Relaxed point defects in MgZn3O4 (Pmn21)

Each is one defect in a periodic cell, named by the atoms that it adds and removes. Nearby atoms may have rearranged, and its site needn't be the most stable one. Unless it was free, the lattice is the bulk crystal's, which may come from another functional.

Zn in place of one O atom (Mg8O31Zn25, charge +4), loosely relaxed in r2SCAN:
64
Lattice="6.4859 5.6161 -5.1867 6.4859 -5.6161 -5.1867 -6.4859 5.6161 -5.1867" pbc="T T T"
O 4.885 3.769 -13.595
O 8.075 3.759 -13.622
Mg 6.489 4.681 -12.955
O 1.686 1.747 -10.992
O 3.261 4.578 -11.034
O 6.495 4.633 -10.989
O 5.053 1.768 -10.801
O 1.744 7.495 -10.744
O 7.929 1.766 -10.595
Mg 3.386 6.4 -10.472
Mg 3.335 0.903 -10.356
Zn 1.751 3.569 -10.408
Zn 4.862 3.741 -10.409
Zn 1.606 9.518 -10.437
Mg 9.658 0.888 -10.295
Zn 8.112 3.75 -10.335
Zn 6.378 1.713 -9.367
Mg -0.004 4.591 -8.661
Zn 1.794 7.508 -8.58
O 3.34 6.435 -8.5
O -0.005 6.531 -8.454
O 8.053 -1.903 -8.375
O 0.009 0.888 -8.426
O 3.244 0.895 -8.382
O 4.919 3.617 -8.399
O -1.664 3.693 -8.439
O 1.663 3.698 -8.419
Zn -1.783 7.51 -8.426
O 4.89 -1.906 -8.348
O 9.755 0.886 -8.325
O 8.073 3.666 -8.344
Zn 3.22 -0.976 -7.8
Zn 9.714 -0.995 -7.799
Zn -1.558 1.849 -7.818
Zn 1.584 1.839 -7.822
Zn -3.233 4.612 -7.776
Zn 3.259 4.61 -7.794
Mg 6.478 4.665 -7.817
O 6.478 0.92 -7.692
Mg 6.477 -1.055 -7.599
Zn 8.331 1.91 -7.561
Zn 4.591 1.919 -7.496
Zn 0.133 6.957 -6.653
O 6.474 4.693 -5.875
O 4.787 -3.87 -5.804
O 3.203 -1.018 -5.845
O -1.575 1.846 -5.84
O 1.604 1.831 -5.842
O -3.171 4.676 -5.804
O 3.188 4.682 -5.816
O 6.482 -1.047 -5.559
Zn 6.478 0.962 -5.573
O 4.737 1.882 -5.533
Zn 6.482 -4.675 -5.196
Zn 4.717 -2.039 -5.241
Mg 3.116 0.788 -5.213
Zn 0.01 0.904 -5.186
Zn 4.883 3.881 -5.208
Zn 1.899 3.516 -5.058
Zn -1.888 3.516 -5.035
O 3.148 0.836 -3.255
O -0.009 0.891 -3.233
Zn -1.605 1.789 -2.567
Zn 1.575 1.802 -2.566

Zn in place of one O atom (Mg8O31Zn25, charge -2), relaxed in r2SCAN:
64
Lattice="6.4859 5.6161 -5.1867 6.4859 -5.6161 -5.1867 -6.4859 5.6161 -5.1867" pbc="T T T"
O 4.852 3.668 -13.575
O 8.115 3.658 -13.574
Zn 3.277 4.688 -12.963
Mg 6.486 4.298 -12.763
O 1.679 1.914 -11.226
O 3.211 4.697 -10.99
O 1.599 7.482 -10.972
O 4.808 1.798 -10.947
O 8.164 1.795 -10.943
O 6.483 4.519 -10.829
Zn 6.485 0.948 -10.368
Mg 3.128 0.961 -10.359
Mg 9.843 0.958 -10.356
Zn 1.596 3.671 -10.4
Zn 4.759 3.675 -10.37
Zn 8.208 3.673 -10.367
Zn 1.512 9.391 -10.384
Mg 3.14 6.514 -10.309
Zn -0.008 6.563 -10.32
O 4.878 -1.764 -8.358
O 8.088 -1.766 -8.366
O 6.489 0.928 -8.383
Zn 0.011 1.013 -8.444
O 3.201 0.982 -8.376
O 9.777 0.98 -8.373
O 4.817 3.703 -8.417
O 8.146 3.704 -8.415
O -1.67 3.79 -8.398
O 1.66 3.799 -8.404
O 3.237 6.515 -8.387
O -0.005 6.504 -8.344
Mg 6.482 4.678 -8.101
Zn 3.198 -0.93 -7.778
Zn 4.891 1.87 -7.756
Zn 8.092 1.87 -7.755
Mg -0.008 4.624 -7.799
Mg 6.485 -0.901 -7.716
Zn -3.292 4.695 -7.72
Zn 3.291 4.7 -7.718
Zn -1.653 7.412 -7.738
Zn 1.643 7.406 -7.732
Zn -1.836 2.079 -7.469
Zn 1.876 2.107 -7.485
O 6.475 4.569 -6.153
O 4.828 -3.72 -6.021
O 3.271 -0.927 -5.806
O 6.481 -0.925 -5.766
O 4.867 1.862 -5.788
O -0.006 4.687 -5.837
O -3.313 4.719 -5.748
O 3.3 4.714 -5.747
Zn -0.023 0.969 -5.59
O 1.779 1.961 -5.568
Zn 6.507 -4.757 -5.503
O -1.809 1.973 -5.536
Zn 4.885 -1.952 -5.204
Zn 4.959 3.767 -5.199
Mg 3.324 0.891 -5.132
Zn -1.652 3.878 -5.124
Zn 1.637 3.872 -5.129
O -0.002 0.942 -3.441
O 3.244 0.9 -3.211
Zn -1.592 1.904 -2.807
Zn 1.589 1.903 -2.817

Zn in place of one O atom (Mg8O31Zn25, charge -4), loosely relaxed in r2SCAN:
64
Lattice="6.4859 5.6161 -5.1867 6.4859 -5.6161 -5.1867 -6.4859 5.6161 -5.1867" pbc="T T T"
O 4.939 3.784 -13.564
O 8.1 3.751 -13.526
Zn 3.368 4.766 -12.913
Mg 6.531 4.771 -12.944
O 1.616 1.839 -11.29
O 4.876 1.848 -11.023
O 6.371 4.543 -10.988
O 3.277 4.683 -10.956
O 1.601 7.463 -10.964
O 8.131 1.928 -10.899
Mg 3.219 0.878 -10.743
Zn 1.603 3.674 -10.64
Zn 8.093 3.847 -10.372
Zn 6.483 0.98 -10.324
Mg 9.786 1.098 -10.302
Zn 4.795 3.644 -10.29
Zn 0.048 6.519 -10.287
Mg 3.111 6.483 -10.292
Zn 1.658 9.329 -10.32
O 3.285 0.872 -8.79
O -0.064 0.854 -8.697
O 1.622 3.808 -8.663
O 4.841 -1.832 -8.389
O 6.417 1.004 -8.35
O 9.784 1.02 -8.361
O 8.082 3.724 -8.385
O 3.167 6.519 -8.355
O -1.517 3.71 -8.333
O 4.811 3.687 -8.33
O 0.05 6.487 -8.315
O 8.109 -1.606 -8.13
Zn 1.658 1.831 -8.085
Zn 3.221 -0.822 -7.786
Mg 6.394 -0.847 -7.764
Zn 8.098 1.847 -7.755
Zn -3.208 4.534 -7.785
Zn -1.53 7.538 -7.782
Zn -1.435 1.83 -7.675
Zn 4.662 1.807 -7.728
Mg 0.113 4.599 -7.717
Zn 3.157 4.598 -7.723
Mg 6.445 4.553 -7.742
Zn 1.614 7.511 -7.68
Zn 1.46 1.956 -5.864
O 4.85 -3.648 -5.826
O 3.279 -0.891 -5.773
O 6.441 -0.907 -5.826
O 4.977 1.858 -5.753
O -3.212 4.569 -5.825
O 6.522 4.581 -5.814
O 3.381 4.92 -5.779
O -1.872 1.826 -5.744
O 0.099 4.719 -5.741
Zn 6.49 -4.689 -5.466
Zn -1.526 3.683 -5.192
Zn 4.842 3.741 -5.181
Zn 4.885 -1.85 -5.117
Zn -0.264 0.813 -5.039
Mg 3.467 0.907 -5.006
Zn 1.855 3.961 -4.919
Zn 1.551 1.905 -3.138
O -0.204 0.787 -3.006
O 3.37 0.841 -3.043
Zn -1.725 1.921 -2.6

Zn in place of one O atom (Mg8O31Zn25, charge +3, atomic moments summing to 0.6 μB), loosely relaxed in r2SCAN:
64
Lattice="6.4859 5.6161 -5.1867 6.4859 -5.6161 -5.1867 -6.4859 5.6161 -5.1867" pbc="T T T"
O 4.871 3.734 -13.56
O 8.102 3.732 -13.559
Mg 6.487 4.673 -12.987
O 1.665 1.786 -11.026
O 3.255 4.691 -11.042
O 6.486 4.65 -11.02
O 5.012 1.749 -10.947
O 7.958 1.748 -10.947
O 1.692 7.488 -10.838
Zn 1.762 3.618 -10.466
Zn 4.836 3.786 -10.453
Zn 8.135 3.784 -10.452
Mg 3.288 0.891 -10.389
Mg 9.683 0.892 -10.388
Mg 3.297 6.512 -10.334
Zn 1.62 9.399 -10.348
Zn 6.484 1.915 -9.587
Mg -0.001 4.547 -8.686
O 4.923 3.636 -8.462
O 8.05 3.635 -8.461
O -1.688 3.677 -8.469
O 1.688 3.678 -8.469
O 4.92 -1.876 -8.388
O 8.052 -1.875 -8.388
O 0.002 0.901 -8.423
O 3.236 0.909 -8.429
O 9.738 0.909 -8.428
O 3.267 6.493 -8.378
O 0 6.436 -8.209
O 6.487 0.974 -7.962
Zn -1.688 7.5 -7.87
Zn 1.689 7.497 -7.871
Zn 3.254 -0.953 -7.834
Zn 9.718 -0.953 -7.834
Zn -1.596 1.835 -7.8
Zn 1.598 1.836 -7.8
Zn 3.269 4.607 -7.802
Mg 6.486 4.641 -7.788
Mg 6.486 -0.961 -7.647
Zn 4.682 1.871 -7.597
Zn 8.291 1.87 -7.597
Zn 0.001 5.928 -6.273
O 3.229 -0.923 -5.855
O 4.82 -3.829 -5.839
O -1.612 1.86 -5.813
O 1.61 1.863 -5.813
O -3.206 4.65 -5.821
O 3.203 4.652 -5.822
O 6.484 4.651 -5.826
O 4.792 1.872 -5.651
O 6.484 -0.973 -5.586
Zn 6.485 1.026 -5.374
Zn 4.721 -1.997 -5.28
Zn 6.485 -4.69 -5.207
Zn 0 0.917 -5.2
Zn 4.861 3.783 -5.161
Mg 3.187 0.898 -5.146
Zn -1.698 3.656 -5.142
Zn 1.692 3.66 -5.142
O 0.002 0.868 -3.236
O 3.222 0.876 -3.19
Zn 3.218 -1.01 -2.615
Zn -1.586 1.827 -2.62
Zn 1.589 1.828 -2.621

Zn in place of one O atom (Mg8O31Zn25, charge -3, atomic moments summing to 0.6 μB), relaxed in r2SCAN:
64
Lattice="6.4859 5.6161 -5.1867 6.4859 -5.6161 -5.1867 -6.4859 5.6161 -5.1867" pbc="T T T"
O 4.922 3.771 -13.58
O 8.1 3.744 -13.53
Mg 6.519 4.751 -12.967
Zn 3.358 4.753 -12.915
O 1.623 1.848 -11.248
O 4.872 1.86 -11.01
O 6.381 4.563 -11.005
O 3.28 4.706 -10.959
O 1.617 7.471 -10.976
O 8.133 1.916 -10.916
Mg 3.224 0.886 -10.696
Zn 1.604 3.699 -10.623
Zn 8.096 3.83 -10.385
Zn 6.483 0.992 -10.331
Mg 9.774 1.058 -10.314
Zn 4.792 3.661 -10.299
Zn 0.04 6.545 -10.315
Mg 3.16 6.52 -10.323
Zn 1.649 9.331 -10.318
O -0.069 0.856 -8.672
O 3.297 0.876 -8.739
O 1.629 3.81 -8.65
O 4.847 -1.835 -8.391
O 6.434 0.991 -8.355
O 9.774 1.008 -8.367
O 8.087 3.732 -8.397
O 3.191 6.538 -8.381
O -1.528 3.716 -8.334
O 4.824 3.704 -8.334
O 0.041 6.504 -8.344
O 8.103 -1.63 -8.123
Zn 1.648 1.837 -8.089
Zn 3.217 -0.843 -7.789
Zn 4.711 1.822 -7.757
Zn 8.102 1.858 -7.768
Zn -3.214 4.539 -7.772
Zn -1.531 7.537 -7.769
Mg 6.395 -0.853 -7.746
Zn -1.472 1.832 -7.717
Mg 0.105 4.62 -7.743
Zn 3.17 4.626 -7.749
Mg 6.458 4.562 -7.733
Zn 1.619 7.497 -7.702
Zn 1.472 1.947 -5.858
O 4.845 -3.676 -5.815
O 3.287 -0.92 -5.786
O 6.428 -0.898 -5.811
O 4.92 1.852 -5.769
O -3.222 4.578 -5.815
O 6.517 4.586 -5.806
O 0.057 4.733 -5.765
O 3.332 4.862 -5.78
O -1.754 1.824 -5.75
Zn 6.497 -4.688 -5.444
Zn -1.548 3.713 -5.188
Zn 4.842 3.743 -5.189
Zn 4.888 -1.876 -5.119
Zn -0.242 0.748 -4.987
Mg 3.458 0.847 -4.987
Zn 1.764 3.991 -4.914
Zn 1.572 1.902 -3.073
O -0.181 0.805 -3.002
O 3.37 0.844 -3.038
Zn -1.717 1.926 -2.585

One O vacancy (Mg20O79Zn60, charge +2), loosely relaxed in r2SCAN:
159
Lattice="-12.9718 0 0 -6.4859 -5.6161 10.3734 -6.4859 11.2322 5.1867" pbc="T T T"
O -12.971 0.923 1.992
O -9.721 0.917 1.985
O -6.485 0.917 1.997
O -3.25 0.919 1.983
O -14.618 3.731 1.97
O -11.327 3.728 1.969
O -8.094 3.743 1.993
O -4.879 3.744 1.992
Zn -9.726 -0.968 2.601
Zn -3.248 -0.965 2.598
Mg -12.972 -0.946 2.589
Mg -6.486 -0.935 2.62
Zn -14.594 1.858 2.571
Zn -11.347 1.857 2.573
Zn -8.1 1.867 2.598
Zn -4.87 1.869 2.599
Zn -9.715 4.674 2.576
Mg -6.486 4.688 2.578
Zn -3.26 4.678 2.574
O -6.487 4.706 4.544
O -9.714 -0.97 4.585
O -3.26 -0.969 4.583
O -12.972 -0.939 4.557
O -6.486 -0.928 4.588
O -14.605 1.84 4.569
O -11.333 1.84 4.57
O -8.115 1.862 4.594
O -4.851 1.865 4.594
O -16.224 4.705 4.568
O -9.721 4.704 4.57
O -17.821 7.478 4.582
O -14.618 7.491 4.568
O -11.326 7.491 4.567
O -8.127 7.479 4.582
Zn -14.591 -1.893 5.185
Zn -11.356 -1.895 5.187
Mg -16.235 0.873 5.171
Zn -12.968 0.91 5.201
Mg -9.703 0.872 5.172
Zn -6.481 0.937 5.229
Zn -8.055 3.739 5.175
Zn -4.918 3.742 5.176
Mg -16.223 6.563 5.201
Mg -9.723 6.562 5.203
Zn -6.489 6.587 5.191
Zn -17.846 9.351 5.189
Zn -14.618 9.41 5.195
Zn -11.327 9.41 5.194
Zn -8.106 9.353 5.189
Zn -8.086 -1.874 5.252
Zn -4.886 -1.873 5.254
Zn -14.952 3.536 5.324
Zn -10.991 3.534 5.33
Zn -12.972 7 5.346
O -16.196 0.948 7.135
O -9.743 0.946 7.135
O -14.579 -1.864 7.167
O -11.365 -1.865 7.168
O -17.869 -1.842 7.247
O -8.075 -1.841 7.245
O -12.97 0.933 7.174
O -6.484 0.92 7.228
O -17.833 3.767 7.155
O -14.573 3.759 7.17
O -11.37 3.757 7.175
O -8.111 3.767 7.155
O -19.457 6.54 7.169
O -12.972 6.546 7.19
O -16.2 6.552 7.161
O -9.744 6.555 7.163
O -17.844 9.361 7.172
O -14.568 9.353 7.171
O -11.376 9.353 7.17
O -8.101 9.361 7.172
Zn -17.839 -3.747 7.776
Zn -14.591 -3.738 7.784
Zn -11.357 -3.74 7.784
Zn -8.111 -3.746 7.775
Zn -16.196 -0.939 7.772
Mg -12.972 -0.938 7.784
Zn -9.747 -0.941 7.773
Zn -11.356 1.848 7.821
Zn -17.816 1.89 7.756
Zn -14.583 1.852 7.819
Zn -8.125 1.889 7.758
Mg -19.458 4.686 7.78
Zn -16.231 4.698 7.824
Mg -12.972 4.69 7.808
Zn -9.713 4.701 7.824
Zn -17.841 7.491 7.781
Zn -14.624 7.511 7.843
Zn -11.323 7.512 7.845
Zn -8.099 7.492 7.781
Mg -6.486 -0.917 7.923
O -17.789 1.898 9.743
O -8.149 1.898 9.744
O -19.457 4.68 9.744
O -17.822 -3.781 9.766
O -14.606 -3.756 9.771
O -11.343 -3.755 9.771
O -8.126 -3.777 9.766
O -16.179 -0.906 9.758
O -12.974 -0.924 9.752
O -9.765 -0.904 9.758
O -14.596 1.88 9.778
O -11.344 1.88 9.779
O -16.197 4.702 9.781
O -12.971 4.689 9.758
O -9.747 4.703 9.781
O -21.092 7.472 9.76
O -17.826 7.47 9.76
O -14.6 7.492 9.804
O -11.346 7.492 9.806
O -19.457 -0.921 9.983
Zn -17.715 -1.937 10.318
Zn -8.23 -1.934 10.319
Zn -19.454 1.105 10.314
Zn -19.461 -4.686 10.377
Mg -16.206 -4.697 10.385
Zn -12.975 -4.67 10.387
Mg -9.741 -4.694 10.384
Zn -14.573 -1.889 10.382
Zn -11.373 -1.886 10.379
Mg -16.201 0.946 10.381
Zn -12.97 0.949 10.394
Mg -9.738 0.948 10.382
Zn -14.587 3.746 10.405
Zn -11.356 3.746 10.405
Zn -21.089 3.775 10.381
Zn -17.826 3.773 10.381
Zn -19.46 6.564 10.378
Mg -16.218 6.561 10.395
Zn -12.973 6.563 10.403
Mg -9.727 6.562 10.395
Mg -19.458 -0.927 12.195
O -16.217 0.933 12.347
O -9.727 0.936 12.347
O -19.458 0.978 12.331
O -12.973 0.932 12.366
O -14.579 3.749 12.374
O -21.068 3.76 12.36
O -17.843 3.76 12.36
O -11.36 3.751 12.375
O -19.46 6.547 12.36
O -12.975 6.541 12.377
O -22.701 6.557 12.354
O -16.218 6.556 12.354
Zn -21.091 1.892 12.947
Zn -17.824 1.891 12.946
Zn -14.591 1.877 12.976
Zn -11.356 1.879 12.976
Zn -22.702 4.677 12.969
Mg -19.455 4.691 12.965
Zn -16.206 4.677 12.968
Mg -12.97 4.681 12.981
O -19.458 4.674 14.937
O -12.975 4.677 14.947
O -22.714 4.686 14.953
O -16.205 4.689 14.951

One Mg vacancy (Mg19O80Zn60, charge -2), relaxed in r2SCAN:
159
Lattice="-12.9718 0 0 -6.4859 -5.6161 10.3734 -6.4859 11.2322 5.1867" pbc="T T T"
O -9.729 0.91 1.947
O -3.245 0.91 1.947
O -14.724 3.665 1.918
O -11.218 3.666 1.917
O -12.973 0.888 1.962
O -6.486 0.939 1.969
O -8.073 3.765 1.976
O -4.896 3.765 1.978
Mg -12.972 -0.944 2.591
Zn -9.74 -0.943 2.573
Mg -6.485 -0.927 2.553
Zn -3.233 -0.944 2.571
Zn -14.564 1.904 2.57
Zn -11.383 1.906 2.568
Zn -8.129 1.893 2.551
Zn -4.843 1.892 2.553
Zn -9.769 4.677 2.576
Mg -6.485 4.697 2.584
Zn -3.199 4.679 2.575
O -6.486 -0.94 4.52
O -8.125 1.863 4.544
O -4.85 1.862 4.545
O -12.974 -0.947 4.556
O -9.739 -0.944 4.556
O -3.236 -0.943 4.555
O -14.61 1.838 4.564
O -11.338 1.836 4.563
O -16.233 4.695 4.568
O -9.71 4.695 4.569
O -6.485 4.692 4.55
O -17.826 7.491 4.556
O -14.622 7.506 4.57
O -11.319 7.507 4.571
O -8.112 7.49 4.557
Zn -8.107 -1.886 5.144
Zn -4.864 -1.887 5.145
Zn -6.488 0.949 5.139
Zn -14.614 3.722 5.139
Zn -11.329 3.721 5.135
Zn -12.97 6.591 5.135
Zn -14.595 -1.888 5.18
Zn -11.355 -1.889 5.181
Mg -16.219 0.921 5.157
Mg -9.727 0.921 5.155
Zn -12.975 0.952 5.177
Zn -8.106 3.738 5.161
Zn -4.864 3.738 5.161
O -12.971 4.685 5.162
Mg -16.211 6.549 5.164
Mg -9.727 6.549 5.164
Zn -6.481 6.567 5.17
Zn -17.84 9.361 5.169
Zn -14.604 9.371 5.162
Zn -11.334 9.373 5.161
Zn -8.098 9.362 5.168
O -17.85 -1.871 7.12
O -8.095 -1.868 7.119
O -16.225 0.906 7.12
O -9.716 0.906 7.118
O -6.485 0.926 7.115
O -17.865 3.742 7.147
O -8.074 3.74 7.146
O -16.226 6.545 7.138
O -9.713 6.544 7.137
O -14.591 9.381 7.15
O -11.352 9.379 7.149
O -14.58 -1.877 7.158
O -11.365 -1.877 7.158
O -12.971 0.906 7.166
O -14.663 3.691 7.188
O -11.277 3.69 7.185
O -19.455 6.532 7.16
O -12.97 6.633 7.185
O -17.856 9.355 7.154
O -8.087 9.355 7.154
Mg -12.97 4.673 7.476
Zn -17.861 -3.739 7.741
Zn -8.093 -3.736 7.74
Mg -6.486 -0.933 7.721
Zn -14.603 -3.749 7.773
Zn -11.352 -3.749 7.774
Zn -16.225 -0.96 7.769
Zn -9.719 -0.96 7.771
Mg -12.972 -0.947 7.776
Zn -14.605 1.847 7.776
Zn -11.334 1.847 7.775
Zn -17.837 1.865 7.755
Zn -8.104 1.863 7.755
Mg -19.456 4.671 7.773
Zn -16.233 4.658 7.777
Zn -9.706 4.656 7.771
Zn -17.837 7.486 7.765
Zn -14.605 7.501 7.756
Zn -11.334 7.498 7.757
Zn -8.1 7.487 7.765
O -12.972 4.669 9.571
O -17.843 -3.752 9.709
O -8.105 -3.749 9.707
O -19.456 -0.932 9.664
O -16.218 -0.927 9.731
O -12.971 -0.946 9.738
O -9.726 -0.928 9.734
O -17.819 1.852 9.724
O -8.124 1.853 9.724
O -19.457 4.664 9.742
O -14.622 7.474 9.741
O -11.324 7.473 9.742
O -14.615 -3.745 9.755
O -11.333 -3.747 9.756
O -14.606 1.843 9.761
O -11.336 1.845 9.76
O -16.228 4.683 9.762
O -9.712 4.683 9.757
O -21.087 7.471 9.75
O -17.834 7.469 9.751
Zn -14.563 3.745 10.287
Zn -11.376 3.749 10.284
Zn -12.974 6.517 10.268
Zn -19.462 -4.656 10.362
Mg -16.241 -4.661 10.359
Zn -12.975 -4.654 10.363
Mg -9.705 -4.66 10.358
Zn -17.883 -1.855 10.406
Zn -14.613 -1.864 10.379
Zn -11.331 -1.866 10.381
Zn -8.058 -1.853 10.408
Zn -19.458 0.895 10.41
Mg -16.225 0.922 10.367
Zn -12.97 0.936 10.363
Mg -9.718 0.922 10.366
Zn -21.078 3.702 10.381
Zn -17.835 3.702 10.38
Zn -19.462 6.539 10.368
Mg -16.22 6.538 10.358
Mg -9.726 6.537 10.357
O -12.97 0.939 12.349
O -16.193 0.951 12.33
O -9.748 0.952 12.328
O -19.457 1.104 12.296
O -14.566 3.765 12.295
O -11.378 3.765 12.292
O -12.977 6.534 12.27
O -22.708 6.561 12.318
O -16.216 6.562 12.319
O -21.092 3.779 12.356
O -17.824 3.779 12.355
O -19.463 6.536 12.351
Zn -21.064 1.847 12.947
Zn -17.85 1.847 12.948
Zn -14.592 1.896 12.936
Zn -11.349 1.896 12.934
Zn -22.724 4.676 12.939
Zn -16.193 4.677 12.939
Mg -12.972 4.694 12.927
Mg -19.458 4.663 12.955
O -22.718 4.706 14.929
O -19.456 4.695 14.926
O -16.193 4.707 14.929
O -12.969 4.685 14.896

One Zn vacancy (Mg20O80Zn59, charge -2), loosely relaxed in r2SCAN:
159
Lattice="-12.9718 0 0 -6.4859 -5.6161 10.3734 -6.4859 11.2322 5.1867" pbc="T T T"
O -9.709 0.938 1.98
O -6.484 0.925 1.999
O -3.262 0.936 1.98
O -14.596 3.791 1.997
O -11.348 3.792 1.998
O -8.084 3.755 1.981
O -4.887 3.755 1.981
O -12.97 0.934 2.276
Zn -14.571 1.885 2.537
Zn -11.371 1.887 2.54
Mg -12.973 -0.929 2.556
Zn -9.74 -0.936 2.588
Mg -6.489 -0.933 2.59
Zn -3.239 -0.938 2.588
Zn -8.105 1.879 2.596
Zn -4.863 1.879 2.597
Mg -12.972 4.692 2.581
Zn -9.712 4.684 2.583
Mg -6.485 4.703 2.584
Zn -3.259 4.688 2.576
O -12.976 -0.993 4.565
O -9.727 -0.935 4.575
O -6.49 -0.935 4.55
O -3.254 -0.936 4.575
O -14.643 1.877 4.588
O -11.305 1.876 4.591
O -8.109 1.864 4.586
O -4.864 1.863 4.587
O -16.222 4.692 4.568
O -12.973 4.689 4.553
O -9.722 4.691 4.573
O -6.485 4.692 4.555
O -17.802 7.454 4.574
O -14.601 7.478 4.566
O -11.34 7.478 4.566
O -8.141 7.454 4.579
Zn -12.976 0.935 5.062
Zn -14.606 -1.887 5.189
Zn -11.347 -1.888 5.189
Zn -8.109 -1.885 5.192
Zn -4.873 -1.884 5.192
Mg -16.222 0.924 5.183
Mg -9.723 0.924 5.184
Zn -6.486 0.933 5.201
Zn -14.598 3.734 5.157
Zn -11.349 3.734 5.159
Zn -8.102 3.743 5.176
Zn -4.867 3.743 5.174
Mg -16.205 6.544 5.179
Mg -9.737 6.544 5.182
Zn -12.969 6.563 5.17
Zn -6.485 6.593 5.175
Zn -17.858 9.378 5.183
Zn -14.603 9.353 5.182
Zn -11.351 9.353 5.181
Zn -8.088 9.381 5.182
O -12.973 0.913 7.105
O -16.207 6.542 7.145
O -9.731 6.544 7.147
O -17.858 -1.852 7.152
O -14.592 -1.873 7.176
O -11.353 -1.875 7.177
O -8.086 -1.855 7.152
O -16.221 0.923 7.153
O -9.725 0.924 7.154
O -6.487 0.928 7.185
O -17.851 3.746 7.165
O -8.091 3.748 7.166
O -14.582 3.753 7.151
O -11.361 3.755 7.153
O -19.454 6.537 7.166
O -12.97 6.546 7.152
O -17.833 9.349 7.178
O -14.582 9.37 7.166
O -11.368 9.369 7.165
O -8.114 9.351 7.178
Zn -14.581 1.865 7.735
Zn -11.366 1.867 7.733
Mg -12.972 4.684 7.747
Zn -11.319 -3.751 7.797
Zn -17.868 -3.745 7.844
Zn -14.622 -3.749 7.796
Zn -8.07 -3.748 7.845
Zn -16.232 -0.966 7.809
Zn -9.711 -0.968 7.807
Mg -12.972 -0.936 7.76
Mg -6.487 -0.941 7.798
Zn -17.829 1.867 7.785
Zn -8.116 1.87 7.783
Mg -19.456 4.683 7.776
Zn -16.212 4.664 7.766
Zn -9.731 4.666 7.766
Zn -17.831 7.489 7.772
Zn -14.59 7.496 7.763
Zn -11.349 7.497 7.763
Zn -8.104 7.491 7.771
O -17.649 -3.636 9.71
O -8.294 -3.64 9.711
O -12.97 -0.939 9.736
O -14.593 1.878 9.728
O -11.349 1.879 9.727
O -19.455 4.699 9.743
O -16.209 4.694 9.745
O -12.971 4.695 9.707
O -9.731 4.695 9.745
O -14.602 7.483 9.737
O -11.339 7.484 9.737
O -14.589 -3.768 9.777
O -11.357 -3.772 9.778
O -19.458 -0.888 9.762
O -16.197 -0.88 9.779
O -9.746 -0.882 9.778
O -17.818 1.892 9.769
O -8.123 1.894 9.768
O -21.097 7.468 9.756
O -17.815 7.467 9.757
Zn -11.361 3.747 10.348
Mg -16.24 -4.686 10.38
Zn -12.975 -4.681 10.386
Mg -9.705 -4.688 10.381
Zn -17.852 -1.896 10.376
Zn -14.611 -1.887 10.359
Zn -11.332 -1.891 10.359
Zn -8.09 -1.898 10.376
Zn -12.971 0.941 10.35
Zn -19.456 0.97 10.373
Mg -16.2 0.963 10.372
Mg -9.741 0.963 10.367
Zn -14.579 3.746 10.352
Zn -21.081 3.767 10.373
Zn -17.829 3.766 10.373
Zn -19.456 6.583 10.388
Mg -16.2 6.55 10.366
Zn -12.97 6.568 10.363
Mg -9.74 6.552 10.364
O -12.972 0.945 12.339
O -16.198 0.96 12.34
O -9.746 0.962 12.335
O -14.578 3.769 12.321
O -11.366 3.772 12.318
O -22.705 6.548 12.312
O -16.207 6.545 12.315
O -12.969 6.554 12.313
O -19.458 0.947 12.361
O -21.067 3.767 12.355
O -17.848 3.766 12.355
O -19.457 6.558 12.366
Zn -21.089 1.889 12.953
Zn -17.828 1.888 12.953
Zn -14.577 1.917 12.984
Zn -11.367 1.92 12.976
Zn -22.718 4.688 12.963
Mg -19.458 4.698 12.968
Zn -16.197 4.685 12.967
Mg -12.971 4.719 12.998
O -12.972 4.471 14.874
O -22.689 4.679 14.944
O -19.462 4.67 14.933
O -16.233 4.677 14.947
